Relaxed structures: amorphous SiO2/HfO2 with an oxide layer of 75% Ba and 25% P

Each slab has the added oxide between SiO2 below and HfO2 above. Learned potentials melted, quenched and relaxed it. DFT then relaxed only its middle, for up to 12 steps.

A slab (Ba6Hf24O107P2Si24), relaxed in r2SCAN:
163
Lattice="10.5 0 0 0 10.5 0 0 0 30" pbc="T T F"
O 7.549 8.555 5.267
O 9.002 6.321 5.448
O 10.416 8.448 5.403
O 5.518 10.246 5.611
O 6.22 2.295 5.798
Si 8.935 7.883 5.808
O 3.552 1.296 5.908
O 8.865 1.651 5.991
O 2.268 9.375 6.02
O 0.997 1.225 6.137
O 2.024 6.709 6.06
O 0.493 4.634 6.206
Si 5.123 1.172 6.288
O 8.237 4.099 6.258
Si 1.264 8.144 6.307
Si 6.49 9.203 6.346
Si 2.34 0.419 6.542
Si 7.66 2.62 6.51
Si 9.44 5.14 6.476
Si 1.809 5.321 6.927
Si 10.136 1.412 6.961
O 3.163 4.462 7.229
O 5.609 8.139 7.201
O 8.773 8.165 7.416
O 7.305 10.165 7.394
O 9.89 0.076 7.84
O 5.156 1.197 7.926
O 0.75 8.021 7.856
O 10.246 2.674 7.99
O 9.471 5.821 7.954
O 7.465 2.416 8.114
Si 8.641 9.618 8.118
O 2.434 0.303 8.152
O 1.423 5.681 8.48
O 5.323 3.706 8.626
Si 4.047 4.688 8.621
O 4.529 6.225 8.632
Si 0.167 6.698 8.652
Si 5.025 7.752 8.677
Si 6.013 2.256 8.823
O 3.753 8.69 9.093
Si 3.006 10.072 9.485
Si 10.346 2.636 9.703
O 8.263 9.496 9.658
O 6.227 7.804 9.75
O 3.428 4.52 10.045
O 1.311 3.144 10.13
O 10.088 6.999 10.113
Ba 7.516 5.177 10.217
O 4.077 0.412 10.345
O 10.261 1.092 10.268
O 6.201 1.843 10.354
O 9.228 3.555 10.381
O 1.734 9.771 10.389
Si 7.198 8.783 10.633
Si 2.344 3.968 11.117
Si 5.38 0.712 11.24
Si 0.514 10.485 11.196
O 6.308 9.876 11.385
O 8.008 7.687 11.504
O 10.081 9.216 11.548
Si 9.691 7.667 11.617
O 3.157 2.809 11.917
O 1.701 5.07 12.025
O 1.021 0.624 12.556
O 5.073 1.257 12.699
O 10.107 6.771 12.821
Si 4.244 2.667 13.116
Ba 10.207 4.034 13.218
O 5.206 3.882 13.4
Si 0.748 0.176 14.15
O 9.762 10.191 14.383
O 3.422 2.193 14.475
Ba 1.597 7.035 14.536
O 1.918 9.707 14.675
O 0.812 1.74 14.791
O 1.751 4.242 14.808
Si 2.022 2.749 15.235
O 8.98 4.392 15.495
O 4.223 7.616 15.922
Ba 8.603 1.169 16.012
Ba 4.805 4.301 16.014
Ba 3.988 0.152 16.188
O 6.207 2.22 16.722
O 6.302 6.384 16.709
O 6.199 9 16.713
O 2.414 2.462 16.771
P 9.659 4.462 16.845
P 5.443 7.656 16.805
O 0.271 5.535 16.921
O 10.182 3.013 17.158
O 8.632 4.756 18.024
O 3.122 4.943 18.196
O 2.501 0.434 18.444
O 7.732 0.527 18.442
O 5.15 7.649 18.392
O 10.476 0.555 18.457
Hf 1.262 2.243 18.468
O 2.531 7.799 18.498
O 5.169 0.495 18.611
O 5.683 4.156 18.628
O 0.026 7.775 18.585
Hf 6.4 2.182 18.67
O 7.707 7.689 18.672
Hf 1.404 6.012 18.772
Hf 6.745 5.898 18.869
Hf 1.297 9.376 19.015
Hf 6.617 9.397 18.956
O 0.728 4.123 19.121
O 2.823 2.543 19.82
O 8.107 2.598 19.797
Hf 3.952 4.312 19.9
Hf 9.153 0.715 20.028
Hf 3.812 0.72 20.086
Hf 9.447 4.15 20.077
Hf 3.835 7.672 20.112
Hf 9.186 7.659 20.087
O 8.085 5.759 20.305
O 2.748 5.971 20.431
O 5.34 6.033 20.418
O 8.042 9.47 20.386
O 0.025 2.254 20.511
O 5.249 2.335 20.476
O 0.063 6.04 20.494
O 5.301 9.296 20.511
O 2.731 9.419 20.468
O 0.02 9.456 20.561
O 4.141 0.668 22.184
O 9.392 0.667 22.176
O 4.136 4.172 22.186
O 9.388 4.175 22.176
O 4.137 7.669 22.185
O 9.389 7.668 22.176
O 1.418 0.664 22.375
O 6.666 0.666 22.377
O 1.416 4.163 22.378
O 6.663 4.168 22.381
O 1.416 7.663 22.38
O 6.665 7.666 22.381
Hf 0.306 2.413 22.66
Hf 5.553 2.416 22.669
Hf 0.302 5.914 22.663
Hf 5.551 5.917 22.671
Hf 0.305 9.412 22.66
Hf 5.554 9.417 22.669
Hf 2.888 0.663 23.767
Hf 8.142 0.665 23.761
Hf 2.886 4.162 23.77
Hf 8.141 4.167 23.763
Hf 2.888 7.662 23.77
Hf 8.142 7.665 23.765
O 4.184 2.416 24.141
O 9.436 2.419 24.13
O 4.181 5.917 24.144
O 9.434 5.919 24.137
O 4.183 9.415 24.141
O 9.436 9.415 24.132
O 1.741 2.411 24.191
O 6.996 2.416 24.191
O 1.74 5.911 24.193
O 6.994 5.916 24.194
O 1.741 9.415 24.191
O 6.995 9.418 24.192

A slab (Ba6Hf24O107P2Si24), relaxed in r2SCAN:
163
Lattice="10.5 0 0 0 10.5 0 0 0 30" pbc="T T F"
O 5.884 4.93 5.278
O 6.747 2.186 5.365
O 7.482 9.965 5.431
O 4.007 6.961 5.563
O 6.456 7.503 5.576
O 4.28 2.982 5.727
O 2.395 1.121 5.847
O 2.08 8.963 5.771
Si 5.82 3.424 5.934
O 1.711 3.65 5.931
O 1.597 6.34 5.9
Si 5.43 6.338 6.006
Si 7.099 0.85 6.231
Si 7.484 8.54 6.242
Si 2.645 7.499 6.252
O 8.898 7.745 6.289
Si 2.865 2.581 6.367
O 9.919 5.189 6.35
Si 1.023 4.974 6.542
Si 1.762 10.338 6.601
O 0.201 0.15 6.931
O 5.765 0.5 7.131
Si 9.241 6.435 7.179
O 8.332 1.097 7.251
O 6.34 3.605 7.475
O 5.428 6.012 7.621
O 7.07 8.876 7.791
O 7.943 5.783 7.871
O 2.886 7.628 7.857
O 3.097 2.569 7.967
O 2.472 10.2 8.045
Si 9.657 0.679 8.061
O 1.308 4.886 8.144
Si 6.574 5.019 8.258
O 10.321 6.966 8.301
Si 6.027 9.979 8.381
Si 3.154 8.936 8.779
O 10.076 2.051 8.856
O 4.735 9.194 8.909
Si 0.484 5.711 9.282
O 9.414 10.257 9.38
Si 3.157 2.704 9.588
O 6.525 0.314 9.668
O 6.431 4.958 9.838
O 4.214 1.565 10.073
Si 0.131 2.768 10.122
O 10.303 4.391 10.084
O 1.701 2.466 10.228
O 3.594 4.136 10.224
O 1.189 6.561 10.416
O 2.852 8.788 10.352
Si 5.672 1.236 10.722
Si 9.792 0.137 10.979
O 6.479 2.587 11.024
O 0.903 10.347 11.009
O 9.852 1.845 11.253
Si 6.613 4.185 11.32
Ba 5.515 7.485 11.377
Si 2.071 9.482 11.622
Si 3.636 4.533 11.848
O 5.482 0.317 12.034
O 7.921 4.663 12.006
O 3.141 6.128 11.984
Si 1.564 6.624 12.017
O 5.257 4.722 12.099
O 9 9.838 12.062
O 1.546 8.203 12.461
O 3.02 10.342 12.575
O 2.824 3.64 12.843
O 0.497 5.937 12.937
Ba 9.919 3.727 13.177
Si 4.446 0.166 13.312
O 6.72 7.449 13.451
Ba 9.302 7.878 13.829
O 4.931 9.274 14.039
O 4.422 1.343 14.356
Si 5.961 8.13 14.676
O 8.513 3.96 15.222
O 4.824 7.021 15.269
Ba 3.157 3.477 15.441
O 6.917 8.751 15.788
O 0.429 4.187 15.976
O 2.476 6.454 16.023
O 10.301 7.545 16.225
P 9.442 3.87 16.392
Ba 5.473 0.351 16.546
P 3.837 7.002 16.474
O 3.762 8.446 17.037
O 9.257 2.519 17.112
Hf 0.652 6.185 17.218
O 3.671 1.891 17.372
O 9.239 5.034 17.409
O 4.367 5.984 17.488
Ba 8.723 8.858 18.007
O 7.13 0.612 18.658
O 1.701 4.607 18.743
O 10.075 6.823 18.85
O 2.012 7.23 18.773
O 2.014 0.129 18.959
Hf 8.477 2.108 19
O 7.197 3.805 19.021
O 7.38 6.891 18.991
Hf 3.184 8.937 19.044
Hf 3.457 1.736 19.266
O 4.178 3.71 19.326
O 4.603 10.402 19.27
O 9.829 0.764 19.442
Hf 3.515 5.617 19.379
Hf 8.676 5.372 19.465
O 9.729 3.507 19.732
O 4.5 7.622 19.713
Hf 0.761 0.082 20.545
Hf 6.254 0.346 20.478
Hf 0.946 3.99 20.518
Hf 0.733 7.256 20.535
Hf 5.9 3.705 20.563
Hf 6.24 7.142 20.563
O 10.176 8.91 20.578
O 4.923 1.884 20.767
O 1.899 2.09 20.797
O 4.98 5.489 20.801
O 2.249 8.937 20.946
O 7.033 9.025 20.947
O 7.5 1.968 20.961
O 2.249 5.609 21.047
O 10.151 5.588 20.971
O 7.44 5.427 21.099
O 1.015 0.269 22.674
O 6.266 0.267 22.676
O 1.011 3.757 22.684
O 6.262 3.756 22.678
O 1.013 7.255 22.673
O 6.264 7.257 22.671
O 3.539 0.26 22.864
O 8.79 0.263 22.872
O 3.536 3.755 22.878
O 8.787 3.76 22.881
O 3.535 7.253 22.862
O 8.787 7.261 22.869
Hf 2.42 2.007 23.164
Hf 7.671 2.01 23.166
Hf 2.419 5.504 23.163
Hf 7.672 5.509 23.16
Hf 2.424 9.007 23.151
Hf 7.674 9.011 23.159
Hf 5.005 0.256 24.255
Hf 10.259 0.26 24.258
Hf 5.007 3.754 24.261
Hf 10.255 3.759 24.267
Hf 5.004 7.254 24.25
Hf 10.256 7.26 24.256
O 1.047 2.006 24.637
O 6.295 2.008 24.635
O 1.046 5.511 24.634
O 6.295 5.508 24.627
O 1.047 9.011 24.618
O 6.295 9.008 24.622
O 3.856 2.002 24.69
O 9.108 2.009 24.694
O 3.857 5.509 24.686
O 9.106 5.514 24.689
O 3.857 9.004 24.676
O 9.108 9.01 24.687

A slab (Ba6Hf24O107P2Si24), relaxed in r2SCAN:
163
Lattice="10.5 0 0 0 10.5 0 0 0 30" pbc="T T F"
O 0.84 8.941 5.298
O 9.098 7.178 5.54
O 5.346 7.885 5.617
O 3.725 9.862 5.561
O 8.989 4.465 5.802
O 6.382 10.398 5.751
O 1.665 0.791 5.864
O 8.192 1.866 5.957
O 2.261 3.598 6.029
O 4.191 5.452 5.993
O 6.791 5.821 6.017
Si 2.143 9.735 6.002
Si 9.937 8.491 6.077
Si 5.168 9.394 6.184
O 8.937 9.77 6.166
Si 8.383 5.905 6.287
Si 5.375 6.476 6.415
Si 7.77 0.373 6.465
Si 1.586 2.216 6.627
Si 9.028 3.075 6.654
O 0.037 2.566 6.832
Si 2.922 4.879 6.821
O 1.899 6.135 7.059
O 2.336 8.826 7.363
O 10.449 7.977 7.531
Si 1.474 7.513 7.839
O 5.347 9.317 7.813
O 8.534 5.994 7.912
O 2.355 1.893 8.013
O 5.153 6.781 8.012
O 7.542 0.557 8.061
O 8.458 3.424 8.152
O 3.437 4.273 8.251
Si 5.214 8.133 8.927
Si 8.52 4.809 9.022
O 9.945 1.093 9.111
Si 2.932 2.97 9.066
O 1.523 7.038 9.369
Si 8.312 0.78 9.464
O 9.942 4.837 9.812
O 3.858 8.385 9.776
O 1.752 3.599 9.998
O 6.414 8.233 10.011
O 3.918 2.226 10.088
O 7.344 4.812 10.089
O 0.9 9.236 10.178
Si 10.451 10.497 10.225
O 8.871 10.014 10.44
O 7.424 1.665 10.457
Si 0.666 4.503 10.788
Si 1.03 7.554 10.841
Si 3.58 8.892 11.283
O 3.408 10.478 11.414
O 0.434 0.892 11.533
O 1.256 5.862 11.465
O 10 7.613 11.467
Si 3.758 1.551 11.559
Si 6.409 8.756 11.567
Si 7.21 4.658 11.727
O 6.561 10.323 11.778
O 2.3 8.065 11.86
Si 6.745 1.587 12.039
O 0.298 3.544 12.071
O 5.885 5.412 12.136
O 4.881 8.379 12.15
O 5.132 1.857 12.302
O 7.309 3.159 12.302
O 8.537 5.466 12.318
O 7.576 7.982 12.388
Si 0.891 2.115 12.528
O 2.537 2.188 12.456
Si 8.905 7.003 12.528
Ba 3.76 5.769 12.794
Ba 9.431 9.945 13.203
O 7.336 1.12 13.582
O 0.293 1.734 13.969
O 9.475 7.356 13.981
Ba 0.803 5.798 15.087
P 7.329 1.22 15.169
O 4.21 5.356 15.371
O 8.491 0.227 15.533
O 7.934 2.579 15.567
O 5.989 0.85 15.758
O 2.925 7.45 15.77
Hf 10.019 1.924 16.002
P 4.124 6.618 16.229
Ba 8.107 8.001 16.197
Ba 3.197 10.192 16.208
O 5.421 7.471 16.266
O 0.405 3.649 16.394
O 0.698 0.453 16.502
O 10.141 6.802 16.886
Ba 5.611 3.708 17.276
O 4.058 6.178 17.744
O 4.249 1.585 18.034
O 9.683 1.988 18.059
O 6.969 5.951 18.168
O 6.995 1.848 18.328
O 1.771 9.113 18.294
O 6.963 9.115 18.335
O 4.441 9.188 18.275
O 9.702 9.171 18.288
O 1.493 5.58 18.373
O 1.7 2.076 18.462
Hf 0.578 3.748 18.462
Hf 0.441 7.479 18.536
Hf 0.449 0.32 18.627
Hf 5.639 7.47 18.614
Hf 5.684 0.343 18.747
O 9.373 4.093 19.432
O 4.102 3.94 19.529
Hf 3.201 2.119 19.797
Hf 8.267 2.166 19.762
Hf 2.981 5.574 19.822
O 9.39 7.171 19.788
Hf 8.027 5.583 19.851
Hf 3.089 9.107 19.893
Hf 8.358 9.14 19.857
O 4.222 7.272 20.033
O 9.464 0.432 20.06
O 4.301 0.358 20.245
O 1.732 0.273 20.283
O 6.985 0.306 20.345
O 7.024 3.839 20.326
O 1.671 3.866 20.314
O 1.7 7.398 20.292
O 6.893 7.412 20.315
O 2.868 2.1 21.968
O 8.117 2.111 21.96
O 2.87 5.606 21.967
O 8.12 5.597 21.96
O 2.866 9.102 21.968
O 8.115 9.099 21.959
O 0.343 2.104 22.154
O 5.591 2.104 22.155
O 0.346 5.605 22.159
O 5.593 5.603 22.152
O 0.34 9.104 22.154
O 5.589 9.104 22.155
Hf 6.706 0.354 22.443
Hf 6.714 3.854 22.445
Hf 6.709 7.354 22.442
Hf 1.46 0.354 22.45
Hf 1.463 3.854 22.45
Hf 1.462 7.355 22.452
Hf 9.375 2.103 23.544
Hf 4.13 5.602 23.548
Hf 9.375 5.601 23.546
Hf 9.373 9.102 23.543
Hf 4.128 2.102 23.55
Hf 4.125 9.102 23.551
O 2.834 0.352 23.922
O 8.083 0.355 23.908
O 2.839 3.855 23.92
O 8.086 3.856 23.921
O 2.837 7.355 23.924
O 8.085 7.351 23.912
O 0.023 0.353 23.972
O 5.276 0.353 23.975
O 0.028 3.852 23.974
O 5.281 3.853 23.973
O 0.025 7.355 23.975
O 5.279 7.352 23.971

A slab (Ba6Hf24O107P2Si24), relaxed in r2SCAN:
163
Lattice="10.5 0 0 0 10.5 0 0 0 30" pbc="T T F"
O 9.739 0.756 5.213
O 1.187 9.284 5.343
O 9.006 8.667 5.541
O 8.738 3.546 5.64
O 8.251 6.157 5.625
Si 10.173 9.781 5.799
O 3.973 8.956 5.942
O 2.245 6.961 6
O 6.047 0.08 6.058
Si 9.345 2.083 6.124
O 5.645 2.652 6.15
O 3.972 4.904 6.149
O 6.487 8.022 6.211
Si 2.411 8.58 6.215
Si 8.047 7.609 6.338
Si 8.325 4.835 6.562
Si 5.438 9.182 6.618
O 3.032 2.526 6.668
O 0.265 2.458 6.79
Si 4.377 3.445 6.781
Si 6.451 1.424 6.862
Si 2.793 5.747 6.928
O 8.058 1.578 6.984
Si 1.647 2.975 7.422
O 1.712 4.614 7.4
O 6.914 4.845 7.409
O 10.213 9.863 7.42
O 9.506 5.06 7.674
O 2.159 9.079 7.751
O 8.411 7.379 7.947
O 3.34 6.514 8.241
O 4.755 3.789 8.342
O 0.404 7.352 8.344
O 5.422 9.258 8.261
O 5.941 1.275 8.395
Si 0.667 8.96 8.364
Si 9.608 6.411 8.573
Si 6.05 4.673 8.79
O 1.731 2.239 8.851
Si 5.259 0.076 9.223
O 5.775 6.231 9.209
O 3.83 0.73 9.637
Si 4.196 6.576 9.614
O 0.401 9.538 9.849
O 6.657 3.846 10.039
Si 2.638 1.725 10.109
O 9.429 5.947 10.104
O 3.996 5.239 10.516
O 1.491 5.41 10.543
O 6.14 10.186 10.518
O 4.073 7.836 10.565
O 9.861 1.547 10.704
Si 0.288 0.221 10.954
O 2.94 3.005 11.049
O 1.8 0.757 11.129
Si 2.738 4.632 11.309
Si 0.022 5.535 11.295
Si 6.533 3.338 11.574
O 10.403 3.965 11.77
O 5.795 1.9 11.869
Si 9.543 2.635 11.916
Ba 6.331 7.547 11.877
Si 6.355 0.351 12.01
O 8.044 3.156 12.056
O 7.958 0.415 12.248
O 10.335 9.963 12.33
O 10.458 6.639 12.404
O 5.857 4.502 12.481
Ba 2.086 7.879 12.456
O 2.688 4.942 12.854
O 5.804 9.794 13.052
Si 9.223 0.282 13.265
O 9.9 1.808 13.291
Si 5.86 5.055 14.034
O 4.935 6.397 14.101
Ba 2.769 2.749 14.236
O 7.396 5.473 14.361
O 1.944 9.394 14.6
O 3.991 0.374 14.739
O 8.838 10.212 14.68
O 5.149 4.024 15.042
P 3.225 9.726 15.362
O 4.115 8.454 15.477
Ba 6.339 10.189 15.763
O 10.367 4.535 15.91
Hf 3.734 6.339 15.855
Hf 8.497 5.056 16.015
O 2.738 4.662 16.073
Ba 0.205 10.099 16.486
O 7.324 3.629 16.59
O 1.524 2.104 16.728
O 2.04 7.191 16.818
O 2.884 10.12 16.829
O 4.725 1.878 17.103
Hf 5.432 3.719 17.135
O 8.38 6.593 17.193
Hf 1.175 3.977 17.29
O 4.862 5.992 17.393
Hf 2.984 1.323 18.048
O 8.939 9.533 18.184
P 1.686 7.171 18.317
O 6.223 8.638 18.259
O 10.138 3.621 18.58
O 0.377 7.878 18.586
O 2.867 3.301 18.682
Hf 7.984 7.84 18.696
O 1.738 5.704 18.82
O 6.121 3.656 18.956
O 2.873 7.964 19.018
O 1.436 0.127 19.112
Hf 4.958 7.348 19.244
O 3.946 0.601 19.657
O 6.756 6.454 19.699
Hf 10.051 9.732 19.926
O 9.277 1.047 20.034
Ba 6.464 0.593 20.261
Hf 9.801 2.9 20.328
O 4.343 5.739 20.269
Hf 2.933 4.29 20.395
Hf 2.82 9.637 20.421
Hf 6.235 4.673 20.563
O 8.435 8.664 20.59
O 4.609 8.656 20.786
O 8.012 3.607 20.926
O 1.16 3.433 20.952
O 4.6 3.37 21.009
O 1.069 8.887 21.005
O 2.866 1.827 22.578
O 6.354 1.824 22.581
O 9.841 1.826 22.576
O 2.876 7.079 22.571
O 6.366 7.076 22.576
O 9.856 7.077 22.574
O 2.864 4.353 22.774
O 6.36 4.355 22.779
O 9.858 4.352 22.773
O 2.862 9.606 22.765
O 6.36 9.606 22.773
O 9.857 9.604 22.767
Hf 1.109 3.246 23.058
Hf 4.612 3.24 23.067
Hf 8.106 3.24 23.064
Hf 1.11 8.495 23.051
Hf 4.612 8.491 23.055
Hf 8.108 8.491 23.057
Hf 2.858 0.577 24.159
Hf 6.356 0.578 24.166
Hf 9.853 0.578 24.159
Hf 2.867 5.831 24.159
Hf 6.364 5.831 24.166
Hf 9.862 5.829 24.16
O 1.101 1.876 24.526
O 4.606 1.874 24.544
O 8.1 1.875 24.542
O 1.117 7.129 24.523
O 4.617 7.128 24.534
O 8.113 7.127 24.537
O 1.113 4.69 24.582
O 4.611 4.686 24.591
O 8.115 4.684 24.588
O 1.107 9.937 24.576
O 4.604 9.931 24.582
O 8.109 9.931 24.584

A slab (Ba6Hf24O107P2Si24), relaxed in r2SCAN:
163
Lattice="10.5 0 0 0 10.5 0 0 0 30" pbc="T T F"
O 0.157 7.94 5.433
O 8.508 2.124 5.466
O 2.84 7.321 5.516
O 8 7.351 5.476
O 0.565 1.267 5.62
O 2.162 9.77 5.63
O 5.884 2.443 5.705
O 5.411 6.386 5.681
O 3.276 1.653 5.836
O 7.429 4.682 5.834
O 9.048 9.944 5.831
Si 1.643 8.293 6.013
Si 9.534 1 6.098
Si 7.337 3.072 6.139
Si 9.2 8.319 6.082
Si 1.981 0.748 6.245
Si 6.974 6.236 6.152
Si 3.934 6.487 6.375
O 3.195 5.057 6.6
Si 4.66 1.943 6.655
O 4.979 0.571 7.471
O 1.437 8.235 7.61
O 9.583 1.3 7.702
O 7.467 2.858 7.747
O 4.41 3.12 7.744
O 9.196 7.953 7.685
O 7.012 6.582 7.753
O 4.149 7.168 7.817
O 1.915 0.639 7.891
Si 3.121 4.091 7.888
O 1.792 3.168 8.02
O 7.395 0.229 8.317
Si 8.22 1.629 8.505
Si 5.835 0.018 8.724
Si 8.152 7.243 8.714
Si 1.863 1.843 8.982
O 5.462 9.02 8.989
O 2.98 4.972 9.243
Si 1.609 8.114 9.22
O 8.728 5.733 9.281
Si 4.524 7.733 9.307
O 8.713 2.682 9.692
O 1.116 6.67 9.803
O 7.807 8.315 9.819
O 3.097 8.37 9.781
O 5.76 1.017 10.029
O 3.08 2.187 9.952
Si 9.091 4.276 9.988
O 0.668 9.182 9.958
O 0.711 1.328 10.1
O 0.225 4.312 10.129
Si 1.652 5.194 10.247
Ba 5.325 4.151 10.324
O 5.185 6.76 10.377
Si 0.231 10.454 10.813
O 9.126 10.371 10.924
Si 8.124 9.104 11.233
O 8.254 4.435 11.385
Si 6.024 0.879 11.68
O 2.144 4.919 11.725
O 6.764 9.883 11.783
O 7.027 2.164 12.022
O 8.565 7.947 12.208
O 0.867 10.398 12.35
Ba 2.553 2.278 12.38
O 4.688 1.038 12.487
Si 7.415 3.645 12.654
O 6.068 4.552 12.788
Ba 10.183 5.756 12.779
Ba 6.096 7.29 13.081
O 8.452 3.752 13.848
Si 0.755 10.214 13.979
O 3.216 7.083 14.159
O 0.944 1.208 14.536
O 2.068 9.334 14.538
O 9.944 9.432 14.457
O 8.684 6.907 14.633
O 0.759 7.252 14.794
O 1.013 3.876 14.879
P 2.223 7.837 15
Si 9.702 7.985 15.192
Si 0.922 2.453 15.648
Ba 3.288 4.848 15.82
O 7.391 10.201 15.802
Ba 8.923 4.675 16.084
O 2.372 2.352 16.444
O 2.575 7.663 16.467
O 10.087 2.335 16.557
O 5.949 8.233 16.58
O 9.662 8.051 16.769
P 6.603 9.616 16.896
O 5.629 0.185 17.604
O 4.413 5.93 18.106
O 7.446 9.044 18.2
O 4.507 3.066 18.284
O 7.844 3.503 18.278
O 0.931 6.138 18.273
O 7.958 6.322 18.324
O 0.961 0.936 18.391
O 0.966 3.493 18.447
O 8.069 1.013 18.453
Hf 2.553 2.213 18.484
Hf 9.781 2.072 18.632
Hf 6.095 7.294 18.57
Hf 2.661 7.371 18.642
Hf 9.822 7.361 18.619
O 4.37 8.467 18.558
O 1.024 8.648 18.579
Hf 6.34 2.037 18.671
O 3.028 0.606 19.676
Hf 4.448 4.634 19.802
Hf 0.956 4.81 19.923
Hf 7.94 4.801 19.867
Hf 4.567 9.852 19.942
Hf 1.1 10.077 19.899
Hf 8.01 10.07 19.938
O 6.123 5.811 20.035
O 6.168 0.655 20.148
O 2.753 5.879 20.065
O 9.702 5.857 20.115
O 9.794 0.593 20.174
O 9.497 8.569 20.242
O 2.732 3.332 20.292
O 6.207 3.307 20.311
O 9.649 3.334 20.3
O 6.258 8.517 20.337
O 2.724 8.63 20.409
O 0.953 4.467 22.004
O 4.45 4.474 22.002
O 7.952 4.468 21.999
O 0.954 9.716 22.003
O 4.452 9.723 22
O 7.949 9.719 22
O 0.951 1.939 22.196
O 4.451 1.946 22.194
O 7.952 1.942 22.196
O 0.951 7.188 22.197
O 4.451 7.196 22.2
O 7.951 7.191 22.191
Hf 2.7 3.059 22.485
Hf 6.202 3.06 22.483
Hf 9.702 3.055 22.485
Hf 2.7 8.308 22.487
Hf 6.202 8.31 22.483
Hf 9.702 8.305 22.482
Hf 0.951 0.469 23.587
Hf 4.451 0.473 23.584
Hf 7.95 0.47 23.585
Hf 0.951 5.719 23.589
Hf 4.45 5.722 23.588
Hf 7.951 5.721 23.583
O 2.7 1.619 24.011
O 6.2 1.62 24.009
O 9.701 1.617 24.015
O 2.702 4.427 23.96
O 6.201 4.428 23.956
O 9.701 4.426 23.957
O 2.699 6.868 24.015
O 6.204 6.87 24.01
O 9.698 6.868 24.012
O 2.702 9.677 23.96
O 6.201 9.678 23.958
O 9.7 9.675 23.954

A slab (Ba6Hf24O107P2Si24), relaxed in r2SCAN:
163
Lattice="10.5 0 0 0 10.5 0 0 0 30" pbc="T T F"
O 2.934 7.616 5.229
O 2.021 5.082 5.383
O 2.283 10.496 5.597
O 10.009 3.853 5.748
O 4.697 5.555 5.787
Si 3.159 6.142 5.913
O 1.854 2.555 6.003
O 7.084 4.106 6.004
Si 2.674 8.983 6.111
Si 1.091 3.98 6.181
O 6.705 0.15 6.362
Si 2.622 1.268 6.581
O 4.266 1.364 6.569
Si 8.585 3.684 6.594
O 9.384 10.019 6.558
Si 6.032 5.204 6.677
O 4.204 9.258 6.689
O 8.49 2.088 6.938
O 6.965 6.523 6.931
O 1.292 8.655 6.943
Si 5.177 0.056 6.968
Si 8.154 0.487 7.089
O 9.471 7.399 7.161
Si 10.236 8.835 7.354
O 2.877 6.383 7.5
O 1.141 4.42 7.747
O 8.774 4.814 7.775
Si 8.352 6.4 7.793
O 2.164 1.002 8.141
O 5.543 4.683 8.151
O 5.476 10.496 8.531
Si 2.068 5.465 8.564
O 8.065 0.122 8.667
O 10.206 9.215 8.934
O 8.106 6.489 9.37
O 3.348 5.019 9.509
Si 4.956 5.244 9.527
O 1.181 6.403 9.528
O 5.491 6.849 9.712
Si 2.375 1.373 9.753
Si 8.811 9.711 9.761
O 3.99 1.717 9.896
Si 5.302 0.71 10.033
O 1.382 2.657 10.078
Si 7.033 7.205 10.308
Ba 3.155 8.487 10.31
O 7.612 8.705 10.293
O 6.683 1.548 10.391
O 1.958 0.109 10.612
O 9.203 2.7 10.711
O 5.619 4.504 10.792
O 8.99 0.194 11.044
O 5.021 10.005 11.034
Si 0.227 3.122 11.144
Si 0.758 6.255 11.143
Si 8.095 1.606 11.218
O 0.2 4.738 11.29
O 10.351 7.424 11.637
O 6.944 6.578 11.816
O 2.244 6.354 11.911
Si 5.996 5.25 12.187
O 0.596 2.503 12.591
O 7.714 1.867 12.757
O 4.649 5.89 12.803
Ba 0.692 9.973 12.898
O 2.656 4.105 13.14
O 6.853 4.311 13.136
Si 3.064 5.645 13.143
Ba 5.836 9.031 13.331
O 5.184 2.236 13.404
Si 6.706 2.74 13.725
O 3.087 8.602 13.668
O 8.653 8.906 13.716
Si 1.615 3.01 13.813
O 2.57 1.679 13.992
Ba 9.319 6.442 14.282
O 9.609 0.581 14.621
Si 4.12 1.708 14.575
O 2.817 6.295 14.616
O 0.893 7.851 14.571
P 2.392 7.865 14.823
O 4.594 0.21 14.936
P 8.726 9.88 14.919
O 0.825 3.612 15.038
O 7.281 10.269 15.248
O 7.09 2.784 15.252
O 5.523 8.103 15.734
O 4.191 2.664 15.83
O 9.427 9.131 16.096
O 2.743 8.258 16.237
O 5.333 5.028 16.616
O 8.086 6.693 16.562
Hf 5.536 9.942 16.556
Ba 9.705 2.361 16.769
Hf 5.888 3.121 17.058
Hf 6.079 6.74 17.125
Ba 2.661 4.732 17.392
O 6.527 1.049 17.532
Hf 8.882 8.143 17.765
O 7.025 8.866 17.757
O 7.593 3.676 17.903
O 4.125 10.244 17.953
O 1.71 2.567 18.41
O 4.525 7.359 18.394
O 4.495 2.907 18.477
O 1.525 6.968 18.453
Hf 2.781 8.482 18.506
O 10.137 4.1 18.603
O 9.215 9.968 18.897
O 1.754 10.201 18.893
Hf 3.243 1.401 19.001
Hf 7.323 0.048 19.067
O 6.728 6.314 19.065
O 9.366 6.74 19.06
Hf 8.345 4.925 19.258
O 6.156 9.257 20.134
Hf 0.651 3.282 20.184
Hf 0.582 6.544 20.249
Hf 5.354 7.245 20.343
O 1.987 4.933 20.435
Hf 0.354 10.389 20.4
O 3.249 8.16 20.512
O 0.334 8.443 20.5
O 1.914 1.562 20.63
O 7.254 1.063 20.691
O 9.854 1.704 20.71
O 4.452 1.434 20.756
O 7.306 4.195 20.839
O 9.767 4.955 20.908
O 4.704 5.596 21.504
Hf 5.624 10.498 21.685
Hf 5.683 3.461 21.785
O 7.094 6.881 21.842
O 5.09 8.279 22.164
O 1.563 10.088 22.163
O 1.198 3.443 22.288
O 1.417 6.703 22.303
O 9.574 10.063 22.286
Hf 2.774 1.451 22.425
Hf 8.413 5.131 22.542
O 9.459 6.921 22.54
Hf 8.38 1.309 22.577
O 3.822 3.27 22.577
Hf 2.717 5.064 22.602
Hf 3.005 8.488 22.611
O 6.396 2.008 22.809
O 9.069 3.227 22.782
O 4.001 10.412 22.849
Hf 8.076 8.431 22.948
O 7.073 10.225 22.945
O 6.504 4.644 23.322
Hf 5.63 6.508 23.401
O 3.635 6.655 23.663
Hf 0.381 10.161 23.875
Hf 0.205 3.276 23.982
Hf 0.32 6.814 24.001
O 1.593 1.493 24.088
O 1.674 8.539 24.241
O 9.589 1.311 24.269
O 1.586 4.919 24.311
O 9.61 5.102 24.322
O 6.906 7.634 24.353
O 9.647 8.572 24.426
